Relaxed structures: Cd2TaN3

In Cd2TaN3, a fraction x of the Cd atoms was replaced by Zn. Every composition used one cell of 12 atoms with 4 of these sites, and the atoms and the lattice relaxed.

Cd2TaN3 (C2/m), unstable to distortion according to a learned potential, relaxed in PBEsol:
{"group": "C2/m", "cell": {"a": 5.607, "b": 9.75, "c": 5.765, "beta": 109.28}, "sites": [["Cd", "2a", 0, 0, 0], ["Cd", "2d", 0, 0.5, 0.5], ["Cd", "4g", 0, 0.3428, 0], ["N", "4i", 0.1997, 0, 0.7164], ["N", "8j", 0.2429, 0.1872, 0.2873], ["Ta", "4h", 0, 0.1725, 0.5]]}

ZnCd3Ta2N6 (C2/m), unstable to distortion according to a learned potential, relaxed in r2SCAN:
{"group": "C2/m", "cell": {"a": 5.576, "b": 9.786, "c": 5.558, "beta": 104.44}, "sites": [["Cd", "2d", 0, 0.5, 0.5], ["Cd", "4g", 0, 0.3405, 0], ["N", "4i", 0.1712, 0, 0.7334], ["N", "8j", 0.2386, 0.3147, 0.7114], ["Ta", "4h", 0, 0.1699, 0.5], ["Zn", "2a", 0, 0, 0]]}

ZnCdTaN3 (C2/m), unstable to distortion according to a learned potential, relaxed in r2SCAN:
{"group": "C2/m", "cell": {"a": 5.527, "b": 9.479, "c": 5.527, "beta": 105.69}, "sites": [["Cd", "4g", 0, 0.3406, 0], ["N", "4i", 0.186, 0, 0.7348], ["N", "8j", 0.2325, 0.3274, 0.7055], ["Ta", "4h", 0, 0.1687, 0.5], ["Zn", "2a", 0, 0, 0], ["Zn", "2d", 0, 0.5, 0.5]]}

Zn2TaN3 (C2/m), unstable to distortion according to a learned potential, relaxed in PBEsol:
{"group": "C2/m", "cell": {"a": 5.379, "b": 9.248, "c": 5.318, "beta": 110.55}, "sites": [["N", "4i", 0.2308, 0, 0.7402], ["N", "8j", 0.2449, 0.1747, 0.2675], ["Ta", "4h", 0, 0.1696, 0.5], ["Zn", "2a", 0, 0, 0], ["Zn", "2d", 0, 0.5, 0.5], ["Zn", "4g", 0, 0.3412, 0]]}
